Relaxed surfaces of Zr3CoAs2 (Pnma)

Miller indices refer to the conventional cell with roughly a = 10.8 Å, b = 3.8 Å, c = 10.6 Å. A slab's termination, or an adsorbate's site, needn't be the most stable one. Unless it was free, the lattice is the bulk crystal's, which may come from another functional.

A (201) slab (48 As, 24 Co and 72 Zr atoms), relaxed in r2SCAN:
144
Lattice="7.5864 0 0 0.0041 23.6991 0 0 0 28.258" pbc="T T F"
As 0.946 3.172 7.752
As 4.739 3.172 7.752
Zr 0.939 17.647 7.885
Zr 4.733 17.647 7.885
Zr 2.851 20.184 7.927
Zr 6.645 20.184 7.927
As 2.847 22.994 7.879
As 6.641 22.994 7.879
Zr 0.945 14.358 7.979
Zr 4.739 14.358 7.979
Zr 0.946 5.839 8.1
Zr 4.739 5.839 8.1
Zr 0.946 10.269 8.417
Zr 4.74 10.269 8.417
As 2.843 12.284 8.404
As 6.636 12.284 8.404
Co 2.846 16.059 8.594
Co 6.639 16.059 8.594
Co 0.952 21.781 8.592
Co 4.745 21.78 8.589
As 2.842 8.384 8.798
As 6.635 8.384 8.798
Zr 0.946 0.801 9.22
Zr 4.74 0.801 9.22
Zr 2.843 3.586 9.645
Zr 6.636 3.586 9.645
Co 2.843 6.266 9.707
Co 6.637 6.266 9.706
Co 0.946 12.418 9.808
Co 4.74 12.418 9.808
As 0.949 19.801 9.938
As 4.742 19.801 9.938
As 0.947 16.077 10.123
As 4.741 16.077 10.123
Zr 2.847 21.86 10.563
Zr 6.64 21.86 10.563
As 0.947 5.265 10.747
As 4.74 5.265 10.747
Zr 2.844 14.147 10.707
Zr 6.638 14.146 10.707
Zr 2.843 17.984 10.708
Zr 6.636 17.984 10.709
Zr 0.946 8.057 10.861
Zr 4.739 8.057 10.861
Zr 2.842 10.821 11.026
Zr 6.635 10.821 11.026
As 2.843 1.246 11.171
As 6.636 1.246 11.171
As 0.947 12.61 12.229
As 4.74 12.61 12.229
Zr 0.945 3.128 12.473
Zr 4.739 3.128 12.473
Zr 2.842 5.836 12.634
Zr 6.636 5.836 12.634
Zr 0.948 23.518 12.713
Zr 4.741 23.518 12.713
As 2.844 8.685 12.79
As 6.637 8.685 12.79
Zr 0.946 15.767 12.84
Zr 4.739 15.766 12.84
Zr 0.946 19.709 12.798
Zr 4.739 19.709 12.798
As 2.845 21.622 13.361
As 6.638 21.622 13.361
Co 2.841 1.609 13.519
Co 6.634 1.609 13.519
Co 0.949 7.549 13.582
Co 4.743 7.549 13.582
As 2.845 17.865 13.559
As 6.638 17.865 13.559
Zr 0.946 10.29 14.028
Zr 4.739 10.29 14.028
Zr 2.843 13.011 14.23
Zr 6.636 13.011 14.23
As 0.944 5.435 14.699
As 4.737 5.435 14.699
Co 2.84 15.751 14.676
Co 6.633 15.751 14.676
Co 0.948 21.692 14.739
Co 4.741 21.692 14.739
As 0.944 1.678 14.897
As 4.738 1.678 14.897
Zr 2.843 7.534 15.418
Zr 6.637 7.534 15.418
Zr 2.843 3.591 15.46
Zr 6.636 3.591 15.46
As 0.945 14.615 15.468
As 4.738 14.615 15.468
Zr 2.845 23.482 15.545
Zr 6.638 23.482 15.545
Zr 0.947 17.464 15.624
Zr 4.74 17.464 15.624
Zr 2.844 20.172 15.785
Zr 6.637 20.172 15.785
As 2.842 10.69 16.029
As 6.635 10.69 16.029
As 0.946 22.054 17.087
As 4.74 22.054 17.087
Zr 0.947 12.479 17.232
Zr 4.74 12.479 17.232
Zr 2.843 15.244 17.397
Zr 6.636 15.244 17.397
Zr 0.946 5.316 17.549
Zr 4.74 5.316 17.549
As 2.843 18.035 17.511
As 6.636 18.035 17.511
Zr 0.945 9.154 17.551
Zr 4.738 9.154 17.551
Zr 0.942 1.441 17.695
Zr 4.735 1.441 17.695
As 2.842 7.223 18.135
As 6.635 7.223 18.135
As 2.841 3.499 18.32
As 6.633 3.499 18.32
Co 2.843 10.882 18.45
Co 6.636 10.882 18.45
Co 0.946 17.034 18.551
Co 4.739 17.034 18.551
Zr 0.946 19.714 18.613
Zr 4.739 19.714 18.613
Zr 2.843 22.499 19.038
Zr 6.636 22.499 19.038
As 0.947 14.916 19.46
As 4.741 14.916 19.46
Co 2.837 1.519 19.666
Co 6.631 1.52 19.669
Co 0.944 7.241 19.664
Co 4.737 7.241 19.664
Zr 2.843 13.031 19.841
Zr 6.636 13.031 19.841
As 0.946 11.016 19.854
As 4.739 11.016 19.854
Zr 2.843 17.461 20.158
Zr 6.636 17.461 20.158
Zr 0.938 3.116 20.331
Zr 4.731 3.116 20.331
Zr 2.844 8.942 20.279
Zr 6.637 8.943 20.279
As 0.942 0.306 20.379
As 4.734 0.306 20.379
Zr 2.85 5.653 20.373
Zr 6.643 5.653 20.373
As 2.843 20.128 20.506
As 6.636 20.128 20.506

A (212) slab (32 As, 16 Co and 48 Zr atoms, net moment 4.8 μB), relaxed in r2SCAN:
96
Lattice="12.9976 0 0 4.4304 12.4136 0 0 0 26.2055" pbc="T T F"
As 3.353 9.039 7.504
Co 6.038 6.486 8.348
Zr 13.786 9.316 8.278
As 6.371 1.696 8.508
Co 11.281 3.588 8.515
Zr 13.053 5.248 8.623
As 10.288 5.744 8.756
As 5.999 11.867 8.792
Zr 8.524 3.439 8.869
Zr 3.299 6.554 8.899
Zr 3.7 1.201 9.042
Zr 16.176 11.413 9.036
As 10.671 1.485 9.22
As 2.607 3.787 9.258
Zr 5.361 9.063 9.416
As 11.412 10.045 9.414
Zr 12.837 12.387 9.426
Zr 13.394 2.039 9.489
Zr 5.496 4.168 9.562
Co 10.189 12.093 9.697
Co 15.673 8.974 9.817
Zr 8.324 10.229 9.831
Zr 8.051 6.541 10.152
As 13.961 7.388 10.156
Zr 11.27 7.572 10.62
As 5.384 6.693 10.775
Co 9.147 2.084 11.019
Zr 10.987 3.953 10.976
Co 3.662 5.105 11.063
As 4.176 0.13 11.404
Zr 6.394 1.805 11.39
As 8.044 4.151 11.471
Zr 14.026 4.971 11.49
Zr 13.893 9.976 11.522
As 3.779 10.304 11.486
Zr 5.872 12.083 11.552
Zr 11.245 0.558 11.987
Zr 3.283 2.655 12.02
As 9.105 8.465 12.046
Zr 3.126 7.593 12.083
Zr 10.743 10.828 12.056
As 8.514 0.093 12.171
As 13.406 2.255 12.15
Co 8.014 10.515 12.348
Co 13.389 7.534 12.413
Zr 6.243 8.585 12.531
As 11.76 5.925 12.83
Zr 5.873 5.031 12.899
Zr 9.057 6.033 13.307
As 3.17 5.139 13.376
Zr 8.687 2.48 13.674
Co 1.541 3.53 13.792
Co 6.916 0.549 13.857
As 6.416 10.971 14.035
Zr 4.187 0.236 14.149
Zr 11.804 3.471 14.122
As 14.521 8.809 14.055
As 5.825 2.599 14.16
Zr 11.647 8.409 14.185
Zr 16.683 10.507 14.219
As 11.151 0.761 14.719
Zr 1.037 1.088 14.684
Zr 13.901 6.093 14.715
As 6.886 6.913 14.735
Zr 13.489 11.395 14.653
Zr 8.536 9.259 14.815
As 10.754 10.935 14.802
Co 11.268 5.959 15.143
Zr 3.943 7.111 15.229
Co 5.783 8.981 15.186
As 9.546 4.371 15.431
Zr 3.66 3.492 15.585
As 13.967 3.676 16.05
Zr 6.879 4.524 16.053
Zr 6.606 0.835 16.375
Co 12.255 2.09 16.389
Co 9.171 11.385 16.509
Zr 9.434 6.896 16.643
Zr 14.534 9.025 16.716
As 3.518 1.019 16.792
Zr 9.569 2.002 16.79
Zr 6.523 11.091 16.78
As 12.323 7.278 16.947
As 4.259 9.58 16.985
Zr 11.23 9.863 17.163
Zr 16.182 12.065 17.169
Zr 11.631 4.51 17.306
Zr 6.406 7.626 17.337
As 4.642 5.32 17.449
As 13.361 11.61 17.413
Zr 14.875 5.816 17.583
Co 3.649 7.476 17.691
As 8.559 9.368 17.698
Zr 1.144 1.748 17.928
Co 8.892 4.579 17.857
As 11.577 2.025 18.701

A (101) slab (32 As, 16 Co and 48 Zr atoms), relaxed in r2SCAN:
96
Lattice="7.5864 0 0 0.0041 15.083 0 0 0 29.9121" pbc="T T F"
Zr 0.944 3.936 7.592
Zr 4.738 3.936 7.592
Zr 2.842 1.151 8.127
Zr 6.635 1.151 8.127
As 2.846 13.644 8.908
As 6.639 13.644 8.908
As 2.841 5.836 8.966
As 6.635 5.836 8.966
Zr 0.946 7.714 9.039
Zr 4.739 7.714 9.039
Co 2.843 3.516 9.114
Co 6.637 3.516 9.114
As 0.946 2.213 9.715
As 4.739 2.213 9.715
As 2.842 9.595 9.7
As 6.636 9.595 9.7
Zr 0.945 11.669 9.825
Zr 4.738 11.669 9.825
Zr 0.945 4.832 10.805
Zr 4.738 4.831 10.805
Zr 0.948 14.811 10.751
Zr 4.741 14.811 10.751
Co 0.945 9.231 11.078
Co 4.738 9.231 11.078
Co 2.845 12.99 11.184
Co 6.638 12.99 11.184
Zr 2.841 2.206 11.715
Zr 6.634 2.206 11.715
Zr 2.843 7.375 11.697
Zr 6.637 7.375 11.697
Zr 2.844 10.597 12.454
Zr 6.638 10.597 12.454
As 0.947 12.626 12.487
As 4.74 12.626 12.487
As 2.845 4.833 12.805
As 6.638 4.833 12.805
Co 0.951 3.525 13.216
Co 4.744 3.525 13.216
As 0.947 8.678 13.431
As 4.74 8.678 13.431
As 0.943 1.161 13.555
As 4.736 1.161 13.555
Zr 2.845 14.264 13.669
Zr 6.638 14.264 13.669
Zr 0.947 5.96 14.462
Zr 4.74 5.96 14.462
Zr 2.843 2.899 14.91
Zr 6.636 2.899 14.91
Zr 0.946 11.557 15.002
Zr 4.739 11.557 15.002
Zr 2.842 8.496 15.451
Zr 6.636 8.496 15.451
Zr 0.944 0.192 16.243
Zr 4.738 0.192 16.243
As 2.847 13.295 16.357
As 6.64 13.295 16.357
As 2.842 5.778 16.481
As 6.635 5.778 16.481
Co 2.838 10.932 16.697
Co 6.631 10.932 16.696
As 0.944 9.623 17.107
As 4.738 9.623 17.107
As 2.842 1.83 17.425
As 6.635 1.83 17.425
Zr 0.945 3.859 17.458
Zr 4.738 3.859 17.458
Zr 0.946 7.081 18.215
Zr 4.739 7.081 18.215
Zr 0.948 12.25 18.198
Zr 4.741 12.25 18.198
Co 0.944 1.466 18.728
Co 4.737 1.466 18.728
Co 2.844 5.225 18.834
Co 6.638 5.225 18.834
Zr 2.844 9.625 19.107
Zr 6.637 9.625 19.107
Zr 2.845 14.728 19.161
Zr 6.639 14.728 19.161
Zr 2.844 2.787 20.087
Zr 6.638 2.787 20.087
As 0.947 4.861 20.212
As 4.74 4.861 20.212
As 2.843 12.243 20.198
As 6.636 12.243 20.197
Co 0.946 10.94 20.798
Co 4.739 10.94 20.798
Zr 2.843 6.742 20.873
Zr 6.637 6.742 20.873
As 0.948 8.621 20.947
As 4.741 8.621 20.947
As 0.944 0.812 21.004
As 4.737 0.812 21.004
Zr 0.947 13.305 21.785
Zr 4.741 13.305 21.785
Zr 2.845 10.52 22.32
Zr 6.638 10.52 22.32

A (212) slab (32 As, 16 Co and 48 Zr atoms, net moment 5.1 μB), relaxed in r2SCAN:
96
Lattice="12.9976 0 0 4.4304 12.4136 0 0 0 25.1955" pbc="T T F"
As 5.269 6.839 7.504
Zr 11.62 7.765 7.814
Co 9.061 2.086 7.881
Co 3.814 4.975 7.877
As 4.17 0.195 7.979
Zr 10.851 3.79 8.122
Zr 6.302 1.952 8.332
As 8.117 4.218 8.256
As 16.658 10.474 8.258
Zr 14.099 5.014 8.396
Zr 5.929 12.083 8.511
Zr 13.936 9.946 8.621
As 8.451 0.023 8.745
As 13.41 2.237 8.804
Zr 10.637 10.902 8.937
Zr 11.171 0.574 8.988
As 9.278 8.543 8.999
Zr 3.271 2.635 9.066
Co 13.572 7.451 9.129
Zr 3.183 7.604 9.055
Co 7.977 10.593 9.139
Zr 6.331 8.594 9.243
Zr 5.873 5.09 9.603
As 11.799 5.895 9.7
Zr 9.09 6.062 10.133
As 3.179 5.15 10.265
Co 6.919 0.602 10.508
Zr 8.773 2.455 10.462
Co 1.45 3.587 10.583
Zr 4.171 0.277 10.868
As 5.775 2.658 10.903
As 6.398 10.979 10.866
Zr 11.823 3.437 10.972
Zr 11.621 8.454 11.004
As 14.483 8.81 11.014
Zr 16.654 10.534 11.042
Zr 13.449 11.467 11.47
As 11.214 0.712 11.643
Zr 1.113 1.114 11.608
Zr 13.928 6.074 11.578
As 6.953 6.962 11.591
Zr 8.544 9.362 11.597
Co 5.653 8.915 11.673
As 10.733 11.016 11.685
Co 11.26 5.965 11.94
Zr 4.064 6.958 12.109
As 9.568 4.395 12.311
Zr 3.642 3.506 12.41
Zr 6.86 4.5 12.786
As 13.932 3.611 12.884
Zr 6.437 1.048 13.086
Co 12.24 2.041 13.255
As 4.2 9.404 13.511
Co 9.279 11.505 13.523
As 3.549 1.044 13.604
Zr 9.571 1.932 13.618
Zr 9.389 6.892 13.587
As 12.285 7.294 13.553
Zr 6.388 11.058 13.598
Zr 14.481 8.952 13.725
Zr 11.677 4.569 14.223
Zr 11.275 9.885 14.154
As 13.447 11.61 14.182
Zr 16.309 11.966 14.192
As 4.727 5.348 14.293
Zr 6.331 7.729 14.328
As 8.535 9.44 14.33
Co 9.052 4.418 14.612
Zr 14.726 5.551 14.734
Co 3.583 7.403 14.687
As 7.323 2.856 14.931
Zr 1.412 1.944 15.063
As 11.701 2.111 15.496
Zr 4.629 2.916 15.593
Zr 8.602 11.826 15.953
Zr 7.319 0.402 16.14
Co 9.927 0.555 16.067
Zr 7.231 5.37 16.129
Co 6.955 9.827 16.057
Zr 12.329 7.432 16.207
As 5.654 11.876 16.197
Zr 4.295 9.517 16.259
As 10.089 5.769 16.391
As 15.049 7.983 16.45
Zr 13.994 10.474 16.574
Zr 9.004 8.337 16.684
Zr 9.4 2.992 16.8
As 2.385 3.788 16.939
Zr 4.2 6.054 16.863
As 11.272 9.946 16.938
Zr 12.648 4.215 17.074
As 6.332 7.811 17.217
Co 6.688 3.031 17.318
Co 14.438 5.919 17.314
Zr 11.879 0.241 17.381
As 5.233 1.167 17.691

A (100) slab (16 As, 8 Co and 24 Zr atoms), relaxed in r2SCAN:
48
Lattice="7.5864 0 0 0 10.5539 0 0 0 25.3823" pbc="T T F"
As 2.843 1.873 7.377
As 6.636 1.873 7.377
Zr 0.947 3.659 8.187
Zr 4.74 3.659 8.187
Co 0.946 1.142 8.553
Co 4.739 1.142 8.553
Zr 2.846 9.926 8.677
Zr 6.639 9.926 8.677
As 2.843 5.186 9.391
As 6.636 5.186 9.391
Zr 0.943 7.557 9.718
Zr 4.736 7.557 9.718
Zr 2.844 2.098 10.343
Zr 6.638 2.098 10.343
As 0.946 10.504 10.623
As 4.739 10.504 10.623
Co 2.836 6.664 11.214
Co 6.629 6.664 11.214
Zr 0.946 4.64 11.435
Zr 4.739 4.64 11.435
Zr 2.841 9.291 12.169
Zr 6.634 9.291 12.169
As 0.941 7.299 12.501
As 4.734 7.299 12.501
As 2.844 3.255 12.881
As 6.637 3.255 12.881
Zr 0.944 1.263 13.213
Zr 4.737 1.263 13.213
Zr 2.839 5.914 13.948
Zr 6.632 5.914 13.948
Co 0.949 3.89 14.168
Co 4.742 3.89 14.168
As 2.839 0.05 14.76
As 6.632 0.05 14.76
Zr 0.941 8.456 15.04
Zr 4.734 8.456 15.04
Zr 2.842 2.997 15.664
Zr 6.636 2.997 15.664
As 0.942 5.368 15.991
As 4.736 5.368 15.991
Zr 0.939 0.628 16.706
Zr 4.733 0.628 16.706
Co 2.839 9.412 16.83
Co 6.632 9.412 16.83
Zr 2.838 6.895 17.195
Zr 6.632 6.895 17.195
As 0.942 8.681 18.006
As 4.735 8.681 18.006

A (001) slab (16 As, 8 Co and 24 Zr atoms), relaxed in r2SCAN:
48
Lattice="7.5864 0 0 0.0041 10.7755 0 0 0 24.66" pbc="T T F"
As 2.846 10.449 7.576
As 6.639 10.449 7.576
Zr 2.85 7.538 7.841
Zr 6.643 7.538 7.841
Co 0.948 9.267 8.3
Co 4.742 9.267 8.3
Zr 0.95 5.038 8.618
Zr 4.744 5.038 8.618
Zr 0.946 1.204 8.981
Zr 4.74 1.204 8.981
As 2.846 3.403 9.681
As 6.639 3.403 9.681
As 0.953 7.506 9.883
As 4.746 7.506 9.883
Zr 2.85 9.54 10.289
Zr 6.643 9.54 10.289
Co 2.845 1.437 10.91
Co 6.638 1.437 10.91
Zr 2.851 5.932 11.057
Zr 6.644 5.932 11.057
As 0.949 0.258 11.612
As 4.742 0.258 11.612
Zr 0.948 3.082 11.85
Zr 4.741 3.082 11.85
Zr 0.95 8.47 12.81
Zr 4.743 8.47 12.81
As 0.951 5.645 13.048
As 4.744 5.645 13.048
Zr 2.849 0.544 13.603
Zr 6.642 0.544 13.603
Co 2.847 6.824 13.75
Co 6.64 6.824 13.75
Zr 2.848 4.152 14.371
Zr 6.641 4.152 14.371
As 0.951 2.118 14.777
As 4.744 2.118 14.777
As 2.848 8.79 14.979
As 6.641 8.79 14.979
Zr 0.949 6.592 15.679
Zr 4.742 6.592 15.679
Zr 0.952 10.425 16.042
Zr 4.746 10.425 16.042
Co 0.946 3.88 16.36
Co 4.74 3.88 16.36
Zr 2.848 2.15 16.819
Zr 6.641 2.15 16.819
As 2.844 5.061 17.084
As 6.637 5.061 17.084

A (210) slab (32 As, 16 Co and 48 Zr atoms), relaxed in r2SCAN:
96
Lattice="10.5539 0 0 0 13.1806 0 0 0 27.3319" pbc="T T F"
Zr 0.55 0.717 7.714
Zr 4.727 7.308 7.714
As 4.954 4.581 7.874
As 0.323 11.171 7.874
As 8.519 1.511 8.051
As 7.312 8.101 8.051
Zr 2.178 5.206 8.639
Zr 3.099 11.796 8.639
Zr 3.838 2.242 8.674
Zr 1.439 8.832 8.674
Co 1.386 2.801 8.984
Co 6.62 6.012 8.952
Co 3.891 9.391 8.984
Co 9.211 12.602 8.952
Zr 7.453 3.588 9.541
Zr 8.378 10.178 9.541
Zr 6.613 0.212 9.554
Zr 9.218 6.803 9.554
As 1.97 0.746 9.981
As 3.307 7.336 9.981
As 10.486 4.399 10.06
As 5.345 10.989 10.06
Zr 9.86 1.613 10.571
Zr 4.661 5.058 10.637
Zr 5.971 8.203 10.571
Zr 0.616 11.648 10.637
As 5.273 2.27 10.97
As 0.003 8.86 10.97
As 7.31 5.888 11.203
As 8.521 12.478 11.203
Zr 2.11 3.12 11.542
Zr 3.167 9.71 11.542
Zr 1.288 6.499 11.627
Zr 3.989 13.089 11.627
Co 6.714 3.798 11.987
Co 9.117 10.389 11.987
Co 1.323 0.654 12.195
Co 3.953 7.244 12.195
Zr 9.285 4.558 12.568
Zr 6.546 11.148 12.568
Zr 7.393 1.34 12.671
Zr 8.437 7.931 12.671
As 3.278 5.176 13.058
As 1.999 11.766 13.058
As 10.516 2.232 13.269
As 5.314 8.822 13.269
Zr 5.935 6.036 13.63
Zr 9.896 12.626 13.63
Zr 4.618 2.85 13.702
Zr 0.659 9.44 13.702
As 5.24 0.063 14.064
As 0.036 6.653 14.064
As 7.275 3.71 14.275
As 8.556 10.3 14.275
Zr 2.115 0.955 14.661
Zr 3.161 7.546 14.661
Zr 1.269 4.328 14.764
Zr 4.008 10.918 14.764
Co 6.6 1.642 15.138
Co 9.231 8.232 15.138
Co 3.839 5.088 15.346
Co 1.438 11.678 15.346
Zr 9.265 2.387 15.705
Zr 6.565 8.977 15.705
Zr 8.443 5.766 15.79
Zr 7.388 12.356 15.79
As 3.244 2.998 16.13
As 2.033 9.588 16.13
As 10.55 0.025 16.362
As 5.281 6.615 16.362
Zr 5.893 3.828 16.695
Zr 9.938 10.418 16.695
Zr 4.583 0.682 16.761
Zr 0.694 7.273 16.761
As 0.067 4.486 17.272
As 5.21 11.077 17.272
As 7.246 1.55 17.352
As 8.585 8.14 17.352
Zr 1.335 2.083 17.778
Zr 3.102 5.298 17.792
Zr 3.942 8.673 17.778
Zr 2.175 11.888 17.792
Co 9.168 6.085 18.348
Co 6.663 12.675 18.348
Co 3.933 2.874 18.38
Co 1.343 9.464 18.38
Zr 9.115 0.054 18.658
Zr 8.375 3.679 18.694
Zr 6.716 6.644 18.658
Zr 7.456 10.269 18.694
As 3.242 0.784 19.28
As 2.035 7.375 19.28
As 5.599 4.306 19.458
As 10.232 10.896 19.458
Zr 5.826 1.579 19.619
Zr 10.005 8.169 19.619

A (102) slab (48 As, 24 Co and 72 Zr atoms), relaxed in r2SCAN:
144
Lattice="7.5864 0 0 0.0082 23.9965 0 0 0 29.2108" pbc="T T F"
Zr 2.848 22.136 7.713
Zr 6.641 22.136 7.713
As 2.845 5.763 8.147
As 6.639 5.763 8.147
As 2.85 10.002 8.515
As 6.643 10.002 8.515
Zr 2.846 12.702 8.639
Zr 6.639 12.702 8.639
Zr 2.852 18.803 8.707
Zr 6.645 18.803 8.707
Zr 0.95 7.733 8.787
Zr 4.743 7.733 8.787
Zr 0.945 16.107 9.048
Zr 4.738 16.107 9.048
Co 0.954 23.076 8.995
Co 4.747 23.076 8.995
As 0.952 20.68 9.126
As 4.745 20.68 9.126
As 2.842 0.515 9.157
As 6.635 0.515 9.157
Co 0.949 5.001 9.307
Co 4.742 5.001 9.307
Zr 2.844 3.229 9.405
Zr 6.637 3.229 9.405
Co 2.846 14.804 10.164
Co 6.639 14.804 10.164
Co 2.843 8.692 10.45
Co 6.636 8.692 10.45
As 0.949 13.423 10.37
As 4.742 13.423 10.37
Zr 0.952 10.637 10.569
Zr 4.745 10.637 10.569
Zr 2.848 22.058 10.767
Zr 6.641 22.058 10.767
As 2.845 17.071 10.929
As 6.638 17.071 10.929
Zr 2.844 5.985 11.028
Zr 6.637 5.985 11.028
Zr 0.944 0.91 11.232
Zr 4.738 0.91 11.232
As 0.947 3.775 11.299
As 4.74 3.775 11.299
Zr 0.95 19.009 11.333
Zr 4.743 19.009 11.333
As 0.947 7.966 11.578
As 4.74 7.966 11.578
Zr 2.845 12.745 12.25
Zr 6.638 12.745 12.25
Zr 0.949 15.479 12.286
Zr 4.742 15.479 12.286
As 2.849 20.226 12.91
As 6.642 20.226 12.91
As 2.842 0.283 13.119
As 6.635 0.283 13.119
Zr 2.843 3.108 13.131
Zr 6.637 3.108 13.131
Zr 2.845 9.191 13.218
Zr 6.638 9.191 13.218
Zr 0.952 22.156 13.463
Zr 4.745 22.156 13.463
As 0.948 11.128 13.611
As 4.741 11.128 13.611
Zr 0.948 6.37 13.788
Zr 4.742 6.37 13.788
Zr 2.846 17.588 13.935
Zr 6.639 17.588 13.935
Co 0.953 19.478 14.072
Co 4.746 19.478 14.072
As 2.846 14.812 14.17
As 6.639 14.812 14.17
Co 0.949 13.45 14.284
Co 4.742 13.45 14.284
Co 2.844 5.117 14.927
Co 6.637 5.117 14.927
As 0.947 3.755 15.041
As 4.741 3.755 15.041
Co 2.849 23.085 15.139
Co 6.642 23.085 15.139
Zr 0.947 0.979 15.276
Zr 4.741 0.979 15.276
Zr 2.845 12.197 15.423
Zr 6.638 12.197 15.423
As 2.845 7.439 15.599
As 6.639 7.439 15.599
Zr 2.849 20.407 15.748
Zr 6.643 20.407 15.748
Zr 0.948 9.376 15.993
Zr 4.742 9.376 15.993
Zr 0.95 15.459 16.08
Zr 4.743 15.459 16.08
As 0.951 18.284 16.092
As 4.745 18.284 16.092
As 0.952 22.337 16.3
As 4.746 22.337 16.3
Zr 2.844 3.087 16.925
Zr 6.637 3.087 16.925
Zr 0.949 5.822 16.961
Zr 4.742 5.822 16.961
As 2.847 10.601 17.633
As 6.64 10.601 17.633
As 2.847 14.792 17.912
As 6.64 14.792 17.912
Zr 2.852 23.554 17.878
Zr 6.645 23.554 17.878
Zr 2.849 17.657 17.978
Zr 6.642 17.657 17.978
Zr 0.949 12.582 18.183
Zr 4.742 12.582 18.183
As 0.949 1.496 18.282
As 4.742 1.496 18.282
Zr 0.954 20.505 18.444
Zr 4.747 20.505 18.444
Zr 2.841 7.93 18.642
Zr 6.634 7.93 18.642
As 2.844 5.143 18.841
As 6.638 5.143 18.841
Co 0.951 9.875 18.761
Co 4.744 9.875 18.761
Co 0.947 3.762 19.047
Co 4.74 3.762 19.047
Zr 0.95 15.338 19.805
Zr 4.743 15.338 19.805
Co 2.845 13.565 19.904
Co 6.638 13.565 19.904
As 0.951 18.052 20.054
As 4.744 18.052 20.054
As 2.849 21.883 20.085
As 6.642 21.883 20.085
Zr 2.849 2.46 20.163
Zr 6.642 2.46 20.163
Co 2.847 19.487 20.216
Co 6.64 19.487 20.216
Zr 2.843 10.834 20.424
Zr 6.637 10.834 20.424
Zr 0.949 23.76 20.504
Zr 4.742 23.76 20.504
Zr 0.947 5.865 20.571
Zr 4.741 5.865 20.571
As 0.944 8.565 20.696
As 4.737 8.565 20.696
As 0.948 12.804 21.064
As 4.741 12.804 21.064
Zr 0.953 20.427 21.498
Zr 4.747 20.427 21.498

A (010) slab (32 As, 16 Co and 48 Zr atoms), relaxed in r2SCAN:
96
Lattice="10.5539 0 0 0 10.7755 0 0 0 28.2815" pbc="T T F"
Co 3.837 1.377 7.354
As 8.665 5.223 7.368
Co 1.44 6.765 7.354
As 7.166 10.611 7.368
As 5.282 3.372 7.512
As 10.549 8.76 7.512
Zr 1.37 0.427 7.636
Zr 0.665 4.128 7.617
Zr 3.906 5.815 7.636
Zr 4.612 9.516 7.617
Zr 8.198 2.433 7.767
Zr 7.633 7.821 7.767
Co 9.281 4.026 9.346
Co 6.55 9.414 9.346
Zr 5.861 1.285 9.414
As 10.498 1.992 9.359
Zr 3.086 2.98 9.363
Zr 6.618 4.87 9.392
Zr 9.97 6.673 9.413
As 5.333 7.38 9.358
Zr 2.191 8.368 9.363
Zr 9.212 10.258 9.392
As 3.244 0.141 9.459
As 2.033 5.529 9.459
Zr 8.322 2.369 11.231
Zr 7.509 7.757 11.231
Zr 1.242 0.539 11.299
Co 3.919 1.411 11.294
As 5.299 3.348 11.297
Zr 0.626 4.052 11.283
As 8.572 5.186 11.284
Zr 4.035 5.927 11.299
Co 1.358 6.799 11.294
As 10.532 8.736 11.297
Zr 4.651 9.44 11.283
As 7.258 10.574 11.284
As 3.261 0.191 13.183
Zr 5.903 1.278 13.193
As 10.523 2.037 13.196
Zr 3.121 3.039 13.197
Co 9.177 3.982 13.196
Zr 6.574 4.837 13.188
As 2.016 5.579 13.183
Zr 9.928 6.666 13.193
As 5.308 7.425 13.196
Zr 2.156 8.427 13.197
Co 6.654 9.369 13.196
Zr 9.256 10.225 13.188
Zr 1.298 0.545 15.094
Co 3.9 1.4 15.086
Zr 8.398 2.343 15.084
As 5.246 3.345 15.085
Zr 0.626 4.104 15.088
As 8.538 5.191 15.099
Zr 3.979 5.932 15.094
Co 1.377 6.788 15.086
Zr 7.433 7.731 15.084
As 0.031 8.732 15.085
Zr 4.651 9.492 15.088
As 7.293 10.578 15.099
As 3.295 0.196 16.998
Zr 5.903 1.33 16.998
As 0.022 2.034 16.984
Co 9.196 3.971 16.988
Zr 6.519 4.843 16.982
As 1.982 5.584 16.998
Zr 9.928 6.718 16.998
As 5.255 7.422 16.984
Co 6.635 9.358 16.988
Zr 9.312 10.231 16.982
Zr 3.045 3.013 17.051
Zr 2.232 8.4 17.051
As 8.52 5.241 18.822
As 7.31 10.628 18.822
Zr 1.342 0.512 18.89
Co 4.004 1.356 18.935
Zr 8.363 2.402 18.919
As 5.221 3.39 18.923
Zr 0.584 4.097 18.868
Zr 3.935 5.9 18.889
Co 1.273 6.743 18.935
Zr 7.468 7.789 18.919
As 0.056 8.777 18.923
Zr 4.693 9.484 18.868
Zr 2.921 2.949 20.515
Zr 2.357 8.336 20.515
Zr 6.647 4.955 20.645
Zr 9.183 10.343 20.646
Zr 5.942 1.254 20.665
Zr 9.889 6.642 20.665
As 0.005 2.01 20.77
As 5.272 7.398 20.77
As 3.388 0.159 20.914
Co 9.114 4.005 20.927
As 1.889 5.547 20.914
Co 6.717 9.393 20.927
